Relaxed structures from a DFT study of F at the coincidence interface of Ir(111) with Si-terminated 3C-SiC(111)

They can include metastable forms and reference structures, such as a clean host or a free molecule. Learned potentials proposed many of the starting structures, and made any amorphous part.

A periodic cell (C36FIr72Si36), relaxed in r2SCAN with the first 30 atoms held:
145
Lattice="8.1561 4.7089 0 -8.1561 4.7089 0 0 0 23.4848" pbc="T T T"
Si -2.705 1.571 20.454
Si -0.006 3.128 20.454
Si -2.704 4.687 20.454
Si 2.733 4.686 20.454
Si -5.423 6.28 20.454
Si 0.014 6.28 20.454
Si -2.725 7.837 20.454
Si 2.712 7.837 20.454
Si 0.015 9.395 20.454
C -1.805 3.129 20.968
C 3.632 3.129 20.968
C 0.914 7.838 20.968
C 0.914 1.559 21.086
C -4.524 4.698 21.055
C 0.914 4.698 21.055
C 6.351 4.698 21.055
C -1.805 6.268 21.086
C 3.632 6.268 21.086
Ir -0.452 0.756 23.014
Ir -4.537 3.143 23.014
Ir 0.901 3.143 23.014
Ir -5.864 5.487 23.014
Ir -3.17 5.465 23.014
Ir -0.427 5.487 23.014
Ir 2.267 5.465 23.014
Ir 5.011 5.487 23.014
Ir -1.818 7.852 23.014
Ir -1.805 3.129 23.057
Ir 3.632 3.129 23.057
Ir 0.914 7.838 23.057
Ir -3.176 2.344 1.736
Ir 2.262 2.344 1.736
Ir -0.439 2.351 1.738
Ir -7.253 4.719 1.737
Ir -4.53 4.706 1.672
Ir -1.816 4.72 1.736
Ir 0.908 4.705 1.672
Ir 3.622 4.72 1.735
Ir 6.346 4.705 1.671
Ir -3.158 7.06 1.738
Ir -0.456 7.053 1.737
Ir 2.28 7.059 1.737
Ir -1.812 1.573 3.924
Ir -5.889 3.934 3.923
Ir -3.179 3.933 3.923
Ir -0.452 3.935 3.925
Ir 2.261 3.933 3.923
Ir 4.987 3.936 3.922
Ir -4.532 6.284 3.924
Ir 0.907 6.281 3.922
Ir -0.458 8.638 3.925
Ir 0.905 1.577 3.952
Ir -1.815 6.286 3.953
Ir 3.625 6.287 3.953
Ir -0.467 0.801 6.134
Ir -4.528 3.157 6.145
Ir 0.911 3.16 6.137
Ir -5.896 5.5 6.138
Ir -3.189 5.519 6.141
Ir -0.46 5.505 6.141
Ir 2.257 5.52 6.138
Ir 4.977 5.502 6.142
Ir -1.808 7.867 6.144
Ir -1.825 3.159 6.167
Ir 3.626 3.159 6.171
Ir 0.902 7.862 6.175
Ir -0.469 2.374 8.329
Ir 2.258 2.384 8.341
Ir -7.248 4.733 8.344
Ir -1.832 4.747 8.337
Ir 0.906 4.743 8.347
Ir -3.188 2.38 8.365
Ir -4.54 4.732 8.363
Ir 3.623 4.74 8.359
Ir 6.335 4.73 8.361
Ir -3.183 7.082 8.37
Ir -0.469 7.095 8.366
Ir 2.261 7.083 8.368
Ir 0.892 1.597 10.437
Ir -0.465 3.955 10.509
Ir -1.832 6.314 10.539
Ir -1.868 1.596 10.577
Ir -5.877 3.903 10.612
Ir 4.996 3.91 10.598
Ir -3.161 3.998 10.597
Ir 2.277 3.988 10.575
Ir -4.608 6.296 10.617
Ir 0.845 6.31 10.598
Ir 3.615 6.304 10.557
Ir -0.422 8.714 10.614
F 0.524 2.256 12.765
Si -0.32 3.7 12.773
Si -2.602 1.544 12.864
Si -5.435 3.141 12.879
Si 5.404 3.199 12.868
Si -2.802 4.636 12.884
Si 2.679 4.598 12.864
Si -5.222 6.146 12.913
Si 0.106 6.314 12.885
Si 0.003 9.17 12.912
C 3.659 6.22 13.417
C -1.805 6.268 13.415
C 1.164 1.123 13.631
C 3.623 3.09 13.6
C -1.853 3.162 13.616
C 6.386 4.685 13.605
C 0.908 4.759 13.622
C 0.966 7.765 13.645
C -4.485 4.614 13.651
Si 3.65 6.236 15.396
Si -1.798 6.256 15.395
Si 0.948 1.499 15.498
Si -1.795 3.12 15.465
Si 3.642 3.103 15.454
Si -4.497 4.655 15.492
Si 0.915 4.685 15.469
Si 6.367 4.676 15.459
Si 0.937 7.793 15.487
C -0.877 1.544 16.057
C -3.6 3.083 16.074
C 1.825 3.1 16.057
C -6.311 4.649 16.102
C -0.899 4.693 16.059
C 4.547 4.677 16.053
C -3.6 6.247 16.057
C 1.851 6.236 16.073
C -0.886 7.809 16.058
Si 1.826 3.112 17.95
Si -0.898 4.693 17.947
Si 4.543 4.686 17.943
Si -3.603 6.256 17.946
Si -0.893 7.818 17.946
Si -0.888 1.548 17.95
Si -3.608 3.101 17.954
Si -6.325 4.675 17.974
Si 1.839 6.25 17.954
C 0.022 3.12 18.556
C -2.712 4.693 18.556
C 2.73 4.69 18.559
C -5.427 6.247 18.558
C 0.012 6.248 18.557
C 5.449 6.242 18.56
C -2.695 7.826 18.556
C 2.748 7.818 18.569
C 0.009 9.403 18.558

A periodic cell (C36FIr72Si36), relaxed in r2SCAN with the first 30 atoms held:
145
Lattice="8.1561 4.7089 0 -8.1561 4.7089 0 0 0 23.4848" pbc="T T T"
Si -2.705 1.571 20.454
Si -0.006 3.128 20.454
Si -2.704 4.687 20.454
Si 2.733 4.686 20.454
Si -5.423 6.28 20.454
Si 0.014 6.28 20.454
Si -2.725 7.837 20.454
Si 2.712 7.837 20.454
Si 0.015 9.395 20.454
C -1.805 3.129 20.968
C 3.632 3.129 20.968
C 0.914 7.838 20.968
C 0.914 1.559 21.086
C -4.524 4.698 21.055
C 0.914 4.698 21.055
C 6.351 4.698 21.055
C -1.805 6.268 21.086
C 3.632 6.268 21.086
Ir -0.452 0.756 23.014
Ir -4.537 3.143 23.014
Ir 0.901 3.143 23.014
Ir -5.864 5.487 23.014
Ir -3.17 5.465 23.014
Ir -0.427 5.487 23.014
Ir 2.267 5.465 23.014
Ir 5.011 5.487 23.014
Ir -1.818 7.852 23.014
Ir -1.805 3.129 23.057
Ir 3.632 3.129 23.057
Ir 0.914 7.838 23.057
Ir -3.176 2.34 1.727
Ir -0.436 2.346 1.73
Ir 2.265 2.336 1.729
Ir -7.251 4.714 1.73
Ir -4.526 4.701 1.666
Ir -1.812 4.714 1.728
Ir 0.911 4.699 1.666
Ir 3.626 4.713 1.728
Ir 6.347 4.702 1.667
Ir -0.452 7.049 1.728
Ir -3.153 7.054 1.729
Ir 2.283 7.054 1.732
Ir -1.813 1.568 3.902
Ir 0.908 1.569 3.942
Ir -5.883 3.925 3.911
Ir -3.168 3.923 3.912
Ir -0.446 3.926 3.912
Ir 2.268 3.913 3.902
Ir 4.993 3.925 3.911
Ir -4.522 6.275 3.914
Ir -1.799 6.281 3.929
Ir 0.913 6.27 3.912
Ir 3.631 6.274 3.943
Ir -0.454 8.633 3.914
Ir -0.466 0.797 6.114
Ir -4.512 3.142 6.118
Ir 0.922 3.146 6.127
Ir -5.887 5.492 6.114
Ir -3.158 5.509 6.106
Ir -0.453 5.487 6.129
Ir 2.261 5.483 6.103
Ir 4.99 5.487 6.127
Ir -1.799 7.848 6.131
Ir 0.905 7.844 6.148
Ir -1.806 3.139 6.16
Ir 3.63 3.142 6.16
Ir -0.454 2.361 8.341
Ir -7.285 4.747 8.275
Ir -4.482 4.742 8.278
Ir -1.797 4.717 8.344
Ir 0.905 4.714 8.342
Ir 3.641 4.708 8.338
Ir 6.341 4.711 8.346
Ir 2.274 7.007 8.278
Ir -3.167 7.066 8.345
Ir -3.171 2.361 8.353
Ir 2.264 2.372 8.356
Ir -0.458 7.071 8.362
Ir -5.879 3.911 10.212
Ir 0.892 1.585 10.499
Ir -1.821 6.283 10.538
Ir 3.611 6.305 10.503
Ir -1.874 1.574 10.599
Ir -0.43 3.886 10.589
Ir 5.012 3.877 10.59
Ir -3.15 3.973 10.587
Ir 2.297 3.993 10.596
Ir -4.591 6.289 10.601
Ir 0.849 6.282 10.597
Ir -0.43 8.687 10.601
F -5.954 4.023 12.111
Si -2.622 1.543 12.892
Si -0.013 3.162 12.879
Si 5.413 3.181 12.884
Si -2.736 4.602 12.903
Si 2.686 4.613 12.893
Si 0.096 6.236 12.906
Si -5.315 6.259 12.932
Si -0.051 9.299 12.934
C 0.932 1.52 13.431
C -1.8 6.252 13.423
Si 2.721 7.839 13.387
C 3.65 6.232 13.487
C -1.786 3.103 13.601
C 3.647 3.125 13.615
C 0.921 4.665 13.608
C 6.341 4.679 13.623
C -4.443 4.699 13.743
C 0.866 7.764 13.741
Si 0.923 1.538 15.405
Si -1.803 6.259 15.408
Si -1.792 3.112 15.459
Si 3.638 3.12 15.471
Si 0.918 4.677 15.465
Si 6.351 4.686 15.477
Si 3.649 6.234 15.476
Si -4.484 4.714 15.56
Si 0.876 7.808 15.556
C -0.883 1.546 16.062
C -3.602 3.102 16.094
C 1.823 3.103 16.062
C -6.336 4.688 16.089
C -0.901 4.694 16.058
C 4.541 4.684 16.087
C 1.831 6.244 16.094
C -3.592 6.284 16.102
C -0.926 7.819 16.103
Si -0.888 1.553 17.948
Si 1.82 3.113 17.948
Si -0.901 4.696 17.946
Si -3.609 3.112 17.969
Si -6.339 4.698 17.965
Si 4.538 4.693 17.968
Si -3.604 6.274 17.972
Si 1.828 6.254 17.969
Si -0.91 7.825 17.973
C 0.019 3.124 18.557
C -2.713 4.702 18.564
C 2.723 4.694 18.567
C 5.448 6.25 18.567
C -5.43 6.255 18.566
C 0.003 6.252 18.565
C -2.702 7.837 18.581
C 2.739 7.83 18.566
C 0.002 9.409 18.566

A periodic cell (C36FIr71Si36), relaxed in r2SCAN with the first 30 atoms held:
144
Lattice="8.1561 4.7089 0 -8.1561 4.7089 0 0 0 23.4848" pbc="T T T"
Si -2.705 1.571 20.454
Si -0.006 3.128 20.454
Si -2.704 4.687 20.454
Si 2.733 4.686 20.454
Si -5.423 6.28 20.454
Si 0.014 6.28 20.454
Si -2.725 7.837 20.454
Si 2.712 7.837 20.454
Si 0.015 9.395 20.454
C -1.805 3.129 20.968
C 3.632 3.129 20.968
C 0.914 7.838 20.968
C 0.914 1.559 21.086
C -4.524 4.698 21.055
C 0.914 4.698 21.055
C 6.351 4.698 21.055
C -1.805 6.268 21.086
C 3.632 6.268 21.086
Ir -0.452 0.756 23.014
Ir -4.537 3.143 23.014
Ir 0.901 3.143 23.014
Ir -5.864 5.487 23.014
Ir -3.17 5.465 23.014
Ir -0.427 5.487 23.014
Ir 2.267 5.465 23.014
Ir 5.011 5.487 23.014
Ir -1.818 7.852 23.014
Ir -1.805 3.129 23.057
Ir 3.632 3.129 23.057
Ir 0.914 7.838 23.057
Ir -3.172 2.334 1.74
Ir -0.434 2.339 1.743
Ir -7.249 4.708 1.744
Ir -4.527 4.692 1.677
Ir -1.813 4.709 1.747
Ir 0.913 4.695 1.675
Ir 3.625 4.707 1.746
Ir 6.348 4.701 1.691
Ir -3.151 7.048 1.742
Ir -0.453 7.041 1.74
Ir 2.273 2.33 1.755
Ir 2.278 7.046 1.758
Ir -1.805 1.549 3.94
Ir -5.878 3.921 3.936
Ir -3.167 3.914 3.938
Ir -0.445 3.916 3.93
Ir 2.268 3.913 3.936
Ir 4.992 3.908 3.938
Ir -4.52 6.263 3.943
Ir 0.916 6.267 3.938
Ir -0.449 8.617 3.943
Ir 0.912 1.557 3.968
Ir -1.809 6.263 3.969
Ir 3.635 6.265 3.973
Ir -0.447 5.483 6.133
Ir -0.456 0.768 6.157
Ir -4.494 3.141 6.173
Ir -1.814 3.114 6.158
Ir 0.91 3.138 6.161
Ir 3.636 3.115 6.195
Ir -5.876 5.474 6.163
Ir -3.143 5.471 6.198
Ir 2.27 5.49 6.159
Ir 4.995 5.462 6.169
Ir -1.797 7.807 6.178
Ir 0.922 7.835 6.202
Ir -3.187 2.335 8.374
Ir -0.453 2.263 8.355
Ir 2.271 2.338 8.384
Ir -7.236 4.726 8.377
Ir -4.494 4.689 8.381
Ir 0.966 4.741 8.353
Ir 3.613 4.685 8.38
Ir 6.351 4.683 8.382
Ir -3.141 7.015 8.399
Ir -0.459 7.058 8.399
Ir 2.296 7.053 8.39
F -1.206 4.384 8.547
Ir -1.877 1.59 10.583
Ir 0.918 1.577 10.566
Ir -5.869 3.877 10.599
Ir 5.008 3.888 10.602
Ir -3.092 3.991 10.606
Ir 2.285 3.959 10.6
Ir -4.559 6.256 10.584
Ir -1.815 6.283 10.578
Ir 0.837 6.271 10.59
Ir 3.622 6.274 10.589
Ir -0.424 8.679 10.61
Ir -0.459 3.871 10.718
Si -2.635 1.566 12.884
Si -5.469 3.202 12.882
Si -0.028 3.21 12.91
Si 5.412 3.192 12.879
Si -2.754 4.637 12.891
Si 2.686 4.64 12.885
Si -5.355 6.27 12.878
Si 0.074 6.269 12.89
Si -0.03 9.355 12.888
C 0.913 1.569 13.416
C -1.808 6.271 13.428
C 3.632 6.276 13.406
C -1.81 3.132 13.603
C 3.633 3.133 13.582
C -4.527 4.702 13.594
C 0.919 4.71 13.607
C 6.35 4.703 13.588
C 0.911 7.843 13.587
Si 0.914 1.564 15.394
Si 3.632 3.132 15.443
Si 6.351 4.701 15.448
Si -1.806 6.27 15.394
Si 3.631 6.274 15.391
Si 0.912 7.842 15.446
Si -1.808 3.132 15.455
Si -4.526 4.702 15.45
Si 0.915 4.706 15.459
C -0.891 1.564 16.049
C 1.818 3.124 16.049
C -6.344 4.708 16.048
C 4.531 4.709 16.044
C -3.611 6.274 16.047
C -0.902 7.833 16.048
C -3.623 3.124 16.05
C -0.906 4.707 16.053
C 1.829 6.277 16.05
Si -0.893 1.562 17.939
Si -3.621 3.125 17.939
Si 1.818 3.124 17.938
Si -6.341 4.705 17.938
Si -0.904 4.705 17.94
Si 4.534 4.705 17.936
Si -3.613 6.272 17.937
Si 1.827 6.274 17.939
Si -0.901 7.834 17.938
C -5.421 3.133 18.555
C 0.017 3.131 18.554
C -8.155 4.708 18.554
C -2.719 4.708 18.554
C 2.72 4.708 18.553
C -5.434 6.261 18.554
C 0.004 6.262 18.554
C 5.441 6.261 18.553
C -2.703 7.841 18.552

A slab (C36FIr72Si36, net moment 7.7 μB), relaxed in r2SCAN with the first 30 atoms held:
145
Lattice="8.1561 4.7089 0 -8.1561 4.7089 0 0 0 34.1" pbc="T T F"
Si -2.704 1.57 14.015
Si -0.006 3.127 14.015
Si -2.704 4.686 14.015
Si 2.734 4.686 14.015
Si -5.423 6.279 14.015
Si 0.014 6.279 14.015
Si -2.725 7.836 14.015
Si 2.713 7.836 14.015
Si 0.015 9.395 14.015
C -1.805 3.128 14.529
C 3.633 3.128 14.529
C 0.914 7.837 14.529
C 0.914 1.558 14.646
C -4.523 4.697 14.616
C 0.914 4.697 14.616
C 6.351 4.697 14.616
C -1.805 6.267 14.646
C 3.633 6.267 14.646
Ir -0.451 0.755 16.574
Ir -4.536 3.142 16.574
Ir -1.805 3.128 16.617
Ir 0.901 3.142 16.574
Ir 3.633 3.128 16.617
Ir -5.864 5.487 16.574
Ir -3.17 5.464 16.574
Ir -0.426 5.486 16.574
Ir 2.267 5.464 16.574
Ir 5.011 5.486 16.574
Ir 0.914 7.837 16.617
Ir -1.818 7.851 16.574
F -2.712 4.701 4.901
Si 0.009 3.128 6.497
Si -2.711 4.698 6.501
Si 2.726 4.698 6.498
Si -5.43 6.267 6.497
Si 0.008 6.266 6.497
Si 5.444 6.267 6.497
Si -2.711 7.837 6.497
Si 2.727 7.836 6.497
Si 0.007 9.407 6.497
C 0.914 1.558 7.088
C -1.812 3.141 7.078
C 3.632 3.129 7.083
C -4.508 4.698 7.081
C 0.914 4.698 7.087
C 6.352 4.698 7.088
C -1.812 6.254 7.082
C 3.632 6.267 7.088
C 0.914 7.837 7.084
Si 0.914 1.559 8.994
Si -1.805 3.128 8.987
Si 3.633 3.128 8.991
Si -4.524 4.698 8.991
Si 0.914 4.698 8.994
Si 6.351 4.698 8.994
Si -1.805 6.268 8.992
Si 3.633 6.267 8.995
Si 0.914 7.837 8.99
C -0.901 1.562 9.596
C -3.615 3.128 9.599
C 1.823 3.128 9.598
C -6.335 4.695 9.596
C -0.9 4.695 9.599
C 4.538 4.695 9.598
C -3.619 6.27 9.598
C 1.819 6.269 9.598
C -0.897 7.836 9.596
Si -0.9 1.56 11.499
Si -3.615 3.128 11.5
Si 1.822 3.128 11.501
Si -6.336 4.696 11.499
Si -0.899 4.696 11.5
Si 4.538 4.696 11.5
Si -3.619 6.269 11.5
Si 1.819 6.269 11.5
Si -0.897 7.837 11.499
C 0.018 3.127 12.104
C -8.152 4.707 12.102
C -2.715 4.707 12.104
C 2.722 4.707 12.104
C -5.436 6.259 12.104
C 0.001 6.259 12.104
C 5.439 6.259 12.104
C -2.701 7.836 12.104
C 2.736 7.836 12.104
Ir -4.527 4.696 18.726
Ir 0.911 4.696 18.726
Ir 6.348 4.696 18.726
Ir -3.174 2.333 18.791
Ir -0.435 2.338 18.792
Ir 2.263 2.333 18.791
Ir -7.249 4.71 18.792
Ir -1.811 4.711 18.791
Ir 3.626 4.71 18.792
Ir -3.153 7.047 18.792
Ir -0.456 7.042 18.791
Ir 2.284 7.047 18.792
Ir -1.806 1.558 20.984
Ir 0.913 1.558 21.019
Ir -5.881 3.914 20.983
Ir -3.165 3.914 20.984
Ir -0.444 3.914 20.983
Ir 2.272 3.914 20.984
Ir 4.994 3.914 20.983
Ir -4.524 6.267 20.985
Ir -1.805 6.267 21.019
Ir 0.913 6.267 20.984
Ir 3.632 6.267 21.019
Ir -0.447 8.623 20.984
Ir -0.448 0.775 23.223
Ir -4.522 3.129 23.223
Ir -1.806 3.129 23.226
Ir 0.915 3.129 23.223
Ir 3.632 3.129 23.226
Ir -5.884 5.482 23.223
Ir -3.167 5.484 23.223
Ir -0.446 5.482 23.223
Ir 2.271 5.484 23.223
Ir 4.991 5.482 23.223
Ir -1.803 7.838 23.223
Ir 0.913 7.838 23.226
Ir -3.164 2.344 25.433
Ir -0.446 2.345 25.433
Ir 2.273 2.344 25.433
Ir -7.243 4.698 25.433
Ir -4.524 4.699 25.427
Ir -1.806 4.699 25.433
Ir 0.913 4.699 25.427
Ir 3.632 4.698 25.433
Ir 6.351 4.699 25.427
Ir -3.165 7.053 25.433
Ir -0.445 7.053 25.433
Ir 2.273 7.053 25.433
Ir -1.806 1.559 27.602
Ir 0.914 1.56 27.603
Ir -5.882 3.914 27.602
Ir -3.164 3.915 27.602
Ir -0.444 3.914 27.602
Ir 2.273 3.915 27.602
Ir 4.993 3.914 27.602
Ir -4.525 6.268 27.603
Ir -1.805 6.269 27.603
Ir 0.913 6.268 27.603
Ir 3.633 6.269 27.603
Ir -0.446 8.624 27.602

A slab (C36FIr72Si36, net moment 8.7 μB), relaxed in r2SCAN with the first 30 atoms held:
145
Lattice="8.1561 4.7089 0 -8.1561 4.7089 0 0 0 34.1" pbc="T T F"
Si -2.704 1.57 14.015
Si -0.006 3.127 14.015
Si -2.704 4.686 14.015
Si 2.734 4.686 14.015
Si -5.423 6.279 14.015
Si 0.014 6.279 14.015
Si -2.725 7.836 14.015
Si 2.713 7.836 14.015
Si 0.015 9.395 14.015
C -1.805 3.128 14.529
C 3.633 3.128 14.529
C 0.914 7.837 14.529
C 0.914 1.558 14.646
C -4.523 4.697 14.616
C 0.914 4.697 14.616
C 6.351 4.697 14.616
C -1.805 6.267 14.646
C 3.633 6.267 14.646
Ir -0.451 0.755 16.574
Ir -4.536 3.142 16.574
Ir -1.805 3.128 16.617
Ir 0.901 3.142 16.574
Ir 3.633 3.128 16.617
Ir -5.864 5.487 16.574
Ir -3.17 5.464 16.574
Ir -0.426 5.486 16.574
Ir 2.267 5.464 16.574
Ir 5.011 5.486 16.574
Ir 0.914 7.837 16.617
Ir -1.818 7.851 16.574
Si 0.008 3.128 6.496
Si -2.711 4.698 6.496
Si 2.726 4.698 6.496
Si -5.43 6.266 6.496
Si 0.007 6.266 6.496
Si 5.445 6.266 6.496
Si -2.71 7.837 6.496
Si 2.727 7.837 6.496
Si 0.007 9.407 6.496
C 0.914 1.558 7.087
C -1.805 3.128 7.083
C 3.633 3.128 7.083
C -4.523 4.697 7.087
C 0.914 4.697 7.087
C 6.351 4.697 7.087
C -1.805 6.267 7.087
C 3.633 6.267 7.087
C 0.914 7.837 7.083
Si 0.914 1.558 8.994
Si -1.805 3.128 8.99
Si 3.633 3.128 8.99
Si -4.523 4.697 8.994
Si 0.914 4.697 8.994
Si 6.351 4.697 8.994
Si -1.805 6.267 8.994
Si 3.633 6.267 8.994
Si 0.914 7.837 8.99
C -0.9 1.56 9.598
C -3.614 3.128 9.598
C 1.823 3.128 9.598
C -6.337 4.695 9.598
C -0.9 4.695 9.598
C 4.538 4.695 9.598
C -3.619 6.269 9.598
C 1.818 6.269 9.598
C -0.896 7.837 9.598
Si -0.9 1.56 11.499
Si -3.615 3.128 11.5
Si 1.822 3.128 11.5
Si -6.337 4.696 11.5
Si -0.899 4.696 11.5
Si 4.538 4.696 11.5
Si -3.619 6.269 11.5
Si 1.819 6.269 11.5
Si -0.897 7.837 11.5
C 0.018 3.127 12.104
C -8.152 4.707 12.104
C -2.715 4.707 12.104
C 2.722 4.707 12.104
C -5.436 6.259 12.104
C 0.001 6.259 12.104
C 5.439 6.259 12.104
C -2.701 7.835 12.104
C 2.736 7.835 12.104
Ir -4.527 4.696 18.724
Ir 0.91 4.696 18.726
Ir 6.348 4.697 18.726
Ir -3.176 2.334 18.789
Ir -0.432 2.337 18.792
Ir 2.264 2.333 18.792
Ir -7.248 4.71 18.792
Ir -1.813 4.711 18.79
Ir 3.626 4.711 18.792
Ir -0.456 7.043 18.791
Ir 2.281 7.046 18.794
Ir -3.154 7.05 18.794
Ir -1.807 1.56 20.984
Ir 0.912 1.559 21.018
Ir -5.879 3.914 20.984
Ir -3.165 3.914 20.988
Ir -0.446 3.914 20.983
Ir 2.271 3.914 20.983
Ir 4.994 3.914 20.983
Ir -4.523 6.265 20.985
Ir -1.807 6.265 21.019
Ir 0.913 6.267 20.984
Ir 3.634 6.27 21.019
Ir -0.447 8.624 20.983
Ir -0.447 0.774 23.224
Ir -4.521 3.129 23.227
Ir -1.806 3.129 23.23
Ir 0.918 3.129 23.224
Ir 3.632 3.129 23.227
Ir -5.885 5.482 23.217
Ir -3.166 5.483 23.227
Ir -0.444 5.482 23.217
Ir 2.271 5.484 23.224
Ir 4.992 5.479 23.217
Ir -1.802 7.838 23.224
Ir 0.914 7.838 23.228
Ir -0.448 2.347 25.428
Ir 2.273 2.341 25.425
Ir -7.24 4.701 25.425
Ir 0.911 4.701 25.419
Ir 3.637 4.7 25.424
Ir 6.347 4.7 25.419
Ir -3.163 7.05 25.428
Ir -0.443 7.049 25.424
Ir 2.277 7.055 25.428
Ir -3.163 2.36 25.46
Ir -4.51 4.692 25.455
Ir -1.818 4.691 25.459
Ir -1.789 1.537 27.594
Ir 0.916 1.559 27.601
Ir -5.909 3.91 27.592
Ir -0.418 3.911 27.593
Ir 2.273 3.915 27.6
Ir 4.994 3.916 27.599
Ir 3.616 6.247 27.595
Ir -4.536 6.295 27.593
Ir -1.793 6.294 27.594
Ir 0.912 6.266 27.601
Ir -0.446 8.624 27.6
Ir -3.163 3.914 27.667
F -3.176 3.932 29.61

A slab (C36FIr71Si36, net moment 7.7 μB), relaxed in r2SCAN with the first 30 atoms held:
144
Lattice="8.1561 4.7089 0 -8.1561 4.7089 0 0 0 34.1" pbc="T T F"
Si -2.704 1.57 14.015
Si -0.006 3.127 14.015
Si -2.704 4.686 14.015
Si 2.734 4.686 14.015
Si -5.423 6.279 14.015
Si 0.014 6.279 14.015
Si -2.725 7.836 14.015
Si 2.713 7.836 14.015
Si 0.015 9.395 14.015
C -1.805 3.128 14.529
C 3.633 3.128 14.529
C 0.914 7.837 14.529
C 0.914 1.558 14.646
C -4.523 4.697 14.616
C 0.914 4.697 14.616
C 6.351 4.697 14.616
C -1.805 6.267 14.646
C 3.633 6.267 14.646
Ir -0.451 0.755 16.574
Ir -4.536 3.142 16.574
Ir -1.805 3.128 16.617
Ir 0.901 3.142 16.574
Ir 3.633 3.128 16.617
Ir -5.864 5.487 16.574
Ir -3.17 5.464 16.574
Ir -0.426 5.486 16.574
Ir 2.267 5.464 16.574
Ir 5.011 5.486 16.574
Ir 0.914 7.837 16.617
Ir -1.818 7.851 16.574
F 0.011 3.127 4.902
Si 0.008 3.128 6.502
Si -2.711 4.698 6.497
Si 2.726 4.698 6.498
Si -5.43 6.267 6.498
Si 0.006 6.266 6.498
Si 5.445 6.266 6.497
Si -2.71 7.837 6.498
Si 2.727 7.837 6.498
Si 0.007 9.407 6.498
C 0.906 1.571 7.082
C -1.79 3.128 7.079
C 3.633 3.128 7.084
C -4.524 4.697 7.088
C 0.906 4.684 7.082
C 6.351 4.697 7.088
C -1.805 6.268 7.088
C 3.632 6.267 7.089
C 0.914 7.837 7.085
Si 0.914 1.558 8.992
Si -1.805 3.128 8.988
Si 3.632 3.128 8.991
Si -4.523 4.698 8.994
Si 0.914 4.698 8.992
Si 6.351 4.697 8.995
Si -1.805 6.267 8.995
Si 3.633 6.267 8.995
Si 0.913 7.837 8.99
C -0.9 1.56 9.599
C -3.613 3.128 9.596
C 1.823 3.128 9.599
C -6.338 4.696 9.596
C -0.9 4.695 9.599
C 4.538 4.695 9.599
C -3.619 6.269 9.599
C 1.818 6.268 9.596
C -0.896 7.837 9.599
Si -0.9 1.56 11.5
Si -3.615 3.128 11.499
Si 1.822 3.128 11.5
Si -6.337 4.696 11.499
Si -0.899 4.696 11.5
Si 4.538 4.696 11.5
Si -3.619 6.269 11.5
Si 1.818 6.268 11.499
Si -0.897 7.837 11.501
C 0.017 3.127 12.104
C -8.152 4.707 12.104
C -2.716 4.707 12.104
C 2.722 4.707 12.104
C -5.436 6.259 12.104
C 0.001 6.259 12.104
C 5.439 6.259 12.105
C -2.701 7.835 12.104
C 2.736 7.835 12.102
Ir -4.526 4.695 18.726
Ir 0.91 4.696 18.723
Ir 6.348 4.698 18.726
Ir -3.178 2.331 18.793
Ir -0.434 2.341 18.788
Ir 2.267 2.332 18.793
Ir -7.249 4.711 18.792
Ir -1.809 4.71 18.788
Ir 3.626 4.71 18.793
Ir -3.153 7.047 18.792
Ir -0.454 7.047 18.792
Ir 2.284 7.047 18.793
Ir -1.804 1.559 20.98
Ir 0.913 1.561 21.014
Ir -5.881 3.915 20.979
Ir -3.164 3.914 20.98
Ir -0.444 3.914 20.988
Ir 2.271 3.914 20.98
Ir 4.994 3.914 20.979
Ir -4.519 6.264 20.993
Ir -1.803 6.266 21.014
Ir 0.912 6.266 20.98
Ir 3.628 6.265 21.028
Ir -0.447 8.63 20.993
Ir -0.448 0.774 23.216
Ir -4.519 3.135 23.226
Ir -1.8 3.132 23.224
Ir 0.914 3.131 23.222
Ir 3.631 3.134 23.228
Ir -5.888 5.482 23.223
Ir -3.168 5.485 23.216
Ir -0.445 5.479 23.222
Ir 2.272 5.485 23.218
Ir 4.997 5.481 23.225
Ir -1.805 7.834 23.223
Ir 0.918 7.834 23.228
Ir -3.14 2.358 25.433
Ir 2.253 2.357 25.433
Ir -7.252 4.693 25.418
Ir -4.522 4.713 25.415
Ir 3.633 4.71 25.42
Ir 6.364 4.693 25.415
Ir -3.174 7.047 25.418
Ir -0.444 7.029 25.433
Ir 2.284 7.048 25.42
Ir -0.444 2.379 25.466
Ir -1.773 4.682 25.466
Ir 0.884 4.681 25.461
Ir -1.806 1.543 27.569
Ir 0.919 1.541 27.571
Ir -5.877 3.916 27.599
Ir -3.178 3.922 27.57
Ir 2.295 3.924 27.57
Ir 4.996 3.917 27.599
Ir -4.527 6.27 27.599
Ir -1.818 6.283 27.571
Ir 0.931 6.282 27.57
Ir 3.636 6.271 27.597
Ir -0.445 8.621 27.599
